Relaxed structures from a DFT study of the gas-phase ligand exchange TaF5 + AlI3 → TaF4I + AlFI2

They can include metastable forms and fragments. Learned potentials proposed many of the starting structures.

A free molecule (4 F, 1 I and 1 Ta atoms, singlet), relaxed in ωB97X-D3(BJ):
6
pbc="F F F"
Ta 0.066 0.003 -0.09
F -0.218 1.828 -0.426
F -0.759 -0.354 -1.71
F 1.847 0.406 0.22
F 0.533 -1.813 -0.007
I -1.469 -0.07 2.012

The products' complex (1 Al, 5 F, 3 I and 1 Ta atoms, singlet), relaxed in ωB97X-D3(BJ):
10
pbc="F F F"
Ta -1.163 0.495 0.264
F 0.435 -0.707 0.902
F 0.383 0.438 -1.21
F -1.679 -1.063 -0.621
F -0.095 1.872 0.926
F -2.209 1.6 -0.763
Al 1.612 -0.631 -0.467
I 1.73 -2.77 -1.611
I -2.605 0.151 2.392
I 3.591 0.615 0.189

An intermediate (1 Al, 5 F, 3 I and 1 Ta atoms, singlet), relaxed in ωB97X-D3(BJ):
10
pbc="F F F"
Ta -0.192 0.066 -1.406
F 0.518 -1.66 -1.315
F -0.866 1.752 -0.966
F 1.002 0.377 0.286
F -1.472 -0.324 -2.668
F 1.158 0.722 -2.48
Al 0.304 -0.069 1.881
I -1.889 -0.843 0.714
I 1.52 -1.975 2.778
I -0.083 1.954 3.176
